Relaxed structures from a DFT study of cyclo[CH2CH2CHCHCH] adsorbed on Ru(0001)

They can include metastable forms and reference structures, such as a clean host or a free molecule. Learned potentials proposed many of the starting structures, and made any amorphous part.

A slab (C5H7Ru64), relaxed in rev-vdW-DF2 with the first 32 atoms held:
76
Lattice="10.8425 0 0 -5.4212 9.3898 0 0 0 22.5" pbc="T T F"
Ru 0 1.565 6
Ru 2.711 1.565 6
Ru 5.421 1.565 6
Ru 8.132 1.565 6
Ru -1.355 3.912 6
Ru 1.355 3.912 6
Ru 4.066 3.912 6
Ru 6.777 3.912 6
Ru -2.711 6.26 6
Ru 0 6.26 6
Ru 2.711 6.26 6
Ru 5.421 6.26 6
Ru -4.066 8.607 6
Ru -1.355 8.607 6
Ru 1.355 8.607 6
Ru 4.066 8.607 6
Ru 1.355 0.783 8.138
Ru 4.066 0.783 8.138
Ru 6.777 0.783 8.138
Ru 9.487 0.783 8.138
Ru 0 3.13 8.138
Ru 2.711 3.13 8.138
Ru 5.421 3.13 8.138
Ru 8.132 3.13 8.138
Ru -1.355 5.477 8.138
Ru 1.355 5.477 8.138
Ru 4.066 5.477 8.138
Ru 6.777 5.477 8.138
Ru -2.711 7.825 8.138
Ru 0 7.825 8.138
Ru 2.711 7.825 8.138
Ru 5.421 7.825 8.138
Ru 0.01 1.558 10.262
Ru 2.717 1.563 10.278
Ru 5.434 1.557 10.277
Ru 8.143 1.564 10.275
Ru -1.348 3.91 10.267
Ru 1.366 3.91 10.263
Ru 4.075 3.911 10.266
Ru 6.784 3.9 10.264
Ru -2.705 6.253 10.278
Ru 0.008 6.253 10.275
Ru 2.716 6.255 10.257
Ru 5.418 6.264 10.25
Ru -4.06 8.603 10.268
Ru -1.348 8.595 10.277
Ru 1.353 8.609 10.273
Ru 4.071 8.6 10.261
Ru 1.378 0.8 12.327
Ru 4.069 0.778 12.331
Ru 6.788 0.784 12.333
Ru 9.482 0.822 12.32
Ru 0.003 3.129 12.332
Ru 2.708 3.12 12.33
Ru 5.423 3.092 12.319
Ru 8.146 3.121 12.33
Ru -1.333 5.474 12.334
Ru 1.331 5.455 12.326
Ru 6.795 5.459 12.335
Ru -2.686 7.83 12.328
Ru 0.002 7.819 12.333
Ru 4.096 5.45 12.374
Ru 2.685 7.833 12.353
Ru 5.447 7.862 12.382
C 4.105 7.146 14.233
H 6.538 5.173 14.294
H 3.074 7.576 14.386
C 4.353 5.723 14.488
C 5.277 7.944 14.541
H 5.13 8.981 14.86
H 3.576 5.151 15.005
C 5.784 5.63 15.024
H -3.565 7.256 15.207
C 6.206 7.069 15.374
H 5.87 4.923 15.864
H 5.999 7.265 16.444

A slab (C5H7Ru64), relaxed in rev-vdW-DF2 with the first 32 atoms held:
76
Lattice="10.8425 0 0 -5.4212 9.3898 0 0 0 22.5" pbc="T T F"
Ru 0 1.565 6
Ru 2.711 1.565 6
Ru 5.421 1.565 6
Ru 8.132 1.565 6
Ru -1.355 3.912 6
Ru 1.355 3.912 6
Ru 4.066 3.912 6
Ru 6.777 3.912 6
Ru -2.711 6.26 6
Ru 0 6.26 6
Ru 2.711 6.26 6
Ru 5.421 6.26 6
Ru -4.066 8.607 6
Ru -1.355 8.607 6
Ru 1.355 8.607 6
Ru 4.066 8.607 6
Ru 1.355 0.783 8.138
Ru 4.066 0.783 8.138
Ru 6.777 0.783 8.138
Ru 9.487 0.783 8.138
Ru 0 3.13 8.138
Ru 2.711 3.13 8.138
Ru 5.421 3.13 8.138
Ru 8.132 3.13 8.138
Ru -1.355 5.477 8.138
Ru 1.355 5.477 8.138
Ru 4.066 5.477 8.138
Ru 6.777 5.477 8.138
Ru -2.711 7.825 8.138
Ru 0 7.825 8.138
Ru 2.711 7.825 8.138
Ru 5.421 7.825 8.138
Ru 0.005 1.56 10.258
Ru 2.712 1.56 10.261
Ru 5.426 1.565 10.263
Ru 8.142 1.562 10.263
Ru -1.345 3.908 10.265
Ru 1.362 3.899 10.251
Ru 4.07 3.908 10.269
Ru 6.785 3.907 10.28
Ru -2.704 6.262 10.277
Ru 0 6.262 10.264
Ru 2.716 6.256 10.277
Ru 5.421 6.258 10.275
Ru -4.059 8.594 10.274
Ru -1.344 8.605 10.275
Ru 1.364 8.603 10.265
Ru 4.071 8.607 10.274
Ru 4.098 0.753 12.32
Ru 6.78 0.783 12.332
Ru 9.46 0.768 12.327
Ru 5.45 3.133 12.327
Ru 8.126 3.124 12.329
Ru -1.381 5.492 12.319
Ru 1.353 5.5 12.335
Ru 4.088 5.493 12.329
Ru 6.779 5.474 12.331
Ru -2.699 7.828 12.334
Ru 0.002 7.837 12.329
Ru 2.723 7.841 12.334
Ru 5.42 7.821 12.333
Ru 1.354 0.747 12.352
Ru 2.758 3.125 12.382
Ru -0.004 3.164 12.377
C 1.465 2.335 14.24
H 0.986 5.433 14.295
H 1.318 1.229 14.392
C 2.746 2.948 14.541
C 0.362 3.267 14.492
H 3.569 2.299 14.86
H -0.524 2.886 15.009
C 1.002 4.552 15.024
H 3.161 5.023 15.205
C 2.459 4.192 15.373
H 0.437 4.984 15.865
H 2.526 3.915 16.443

A slab (C5H7Ru64), relaxed in rev-vdW-DF2 with the first 32 atoms held:
76
Lattice="10.8425 0 0 -5.4212 9.3898 0 0 0 22.5" pbc="T T F"
Ru 0 1.565 6
Ru 2.711 1.565 6
Ru 5.421 1.565 6
Ru 8.132 1.565 6
Ru -1.355 3.912 6
Ru 1.355 3.912 6
Ru 4.066 3.912 6
Ru 6.777 3.912 6
Ru -2.711 6.26 6
Ru 0 6.26 6
Ru 2.711 6.26 6
Ru 5.421 6.26 6
Ru -4.066 8.607 6
Ru -1.355 8.607 6
Ru 1.355 8.607 6
Ru 4.066 8.607 6
Ru 1.355 0.783 8.138
Ru 4.066 0.783 8.138
Ru 6.777 0.783 8.138
Ru 9.487 0.783 8.138
Ru 0 3.13 8.138
Ru 2.711 3.13 8.138
Ru 5.421 3.13 8.138
Ru 8.132 3.13 8.138
Ru -1.355 5.477 8.138
Ru 1.355 5.477 8.138
Ru 4.066 5.477 8.138
Ru 6.777 5.477 8.138
Ru -2.711 7.825 8.138
Ru 0 7.825 8.138
Ru 2.711 7.825 8.138
Ru 5.421 7.825 8.138
Ru 0.007 1.565 10.27
Ru 2.717 1.566 10.252
Ru 5.424 1.561 10.269
Ru 8.142 1.558 10.269
Ru -1.35 3.905 10.274
Ru 1.362 3.897 10.262
Ru 4.065 3.897 10.274
Ru 6.785 3.9 10.284
Ru 2.719 6.246 10.257
Ru -2.701 6.254 10.273
Ru 0.011 6.255 10.274
Ru 5.428 6.257 10.272
Ru -4.057 8.596 10.274
Ru -1.346 8.601 10.275
Ru 1.364 8.604 10.262
Ru 4.075 8.604 10.261
Ru 1.344 0.747 12.335
Ru 4.088 0.748 12.326
Ru 6.794 0.775 12.327
Ru 9.462 0.765 12.326
Ru 5.434 3.133 12.339
Ru 8.145 3.122 12.33
Ru -1.35 5.487 12.329
Ru 1.35 5.514 12.314
Ru 4.094 5.516 12.314
Ru 6.781 5.479 12.332
Ru -2.701 7.787 12.323
Ru 0.013 7.821 12.328
Ru 2.715 7.824 12.324
Ru 5.417 7.816 12.325
Ru -0.002 3.116 12.369
Ru 2.742 3.164 12.529
H 1.46 0.454 14.309
C 1.38 2.743 14.345
H 3.842 0.615 14.473
C 3.681 2.853 14.547
H 0.347 3.105 14.558
C 2.487 3.662 14.563
H 4.652 3.282 14.826
C 1.789 1.378 14.891
H 2.4 4.706 14.87
C 3.326 1.452 15.023
H 1.291 1.193 15.861
H 3.652 1.307 16.07

A slab (C5H7Ru64), relaxed in rev-vdW-DF2 with the first 32 atoms held:
76
Lattice="10.8425 0 0 -5.4212 9.3898 0 0 0 22.5" pbc="T T F"
Ru 0 1.565 6
Ru 2.711 1.565 6
Ru 5.421 1.565 6
Ru 8.132 1.565 6
Ru -1.355 3.912 6
Ru 1.355 3.912 6
Ru 4.066 3.912 6
Ru 6.777 3.912 6
Ru -2.711 6.26 6
Ru 0 6.26 6
Ru 2.711 6.26 6
Ru 5.421 6.26 6
Ru -4.066 8.607 6
Ru -1.355 8.607 6
Ru 1.355 8.607 6
Ru 4.066 8.607 6
Ru 1.355 0.783 8.138
Ru 4.066 0.783 8.138
Ru 6.777 0.783 8.138
Ru 9.487 0.783 8.138
Ru 0 3.13 8.138
Ru 2.711 3.13 8.138
Ru 5.421 3.13 8.138
Ru 8.132 3.13 8.138
Ru -1.355 5.477 8.138
Ru 1.355 5.477 8.138
Ru 4.066 5.477 8.138
Ru 6.777 5.477 8.138
Ru -2.711 7.825 8.138
Ru 0 7.825 8.138
Ru 2.711 7.825 8.138
Ru 5.421 7.825 8.138
Ru 0.005 1.557 10.246
Ru 2.717 1.554 10.253
Ru 5.428 1.561 10.273
Ru 8.138 1.558 10.274
Ru -1.34 3.913 10.268
Ru 1.354 3.915 10.27
Ru 4.079 3.917 10.276
Ru 6.777 3.905 10.272
Ru -2.701 6.259 10.275
Ru 0.01 6.255 10.266
Ru 2.713 6.258 10.278
Ru 5.426 6.258 10.273
Ru -4.06 8.607 10.256
Ru -1.35 8.606 10.266
Ru 1.362 8.607 10.267
Ru 4.07 8.601 10.273
Ru 4.093 0.761 12.32
Ru 6.773 0.787 12.335
Ru 2.739 3.131 12.327
Ru 5.433 3.128 12.33
Ru 8.092 3.151 12.316
Ru -1.368 5.502 12.328
Ru 1.367 5.502 12.332
Ru 4.073 5.494 12.335
Ru 6.781 5.476 12.328
Ru -2.701 7.82 12.325
Ru 0.002 7.826 12.334
Ru 2.712 7.825 12.336
Ru 5.423 7.794 12.324
Ru 1.382 0.795 12.37
Ru 9.465 0.763 12.363
Ru -0.029 3.164 12.387
C -0.128 1.72 14.223
H 2.8 2.814 14.304
H 9.813 1.051 14.37
C 1.225 1.2 14.474
C -0.215 3.127 14.556
H -1.181 3.542 14.86
H 1.309 0.244 15.002
C 2.032 2.378 15.029
H 1.392 4.489 15.239
C 1.008 3.469 15.395
H 2.686 2.081 15.864
H 0.733 3.38 16.464
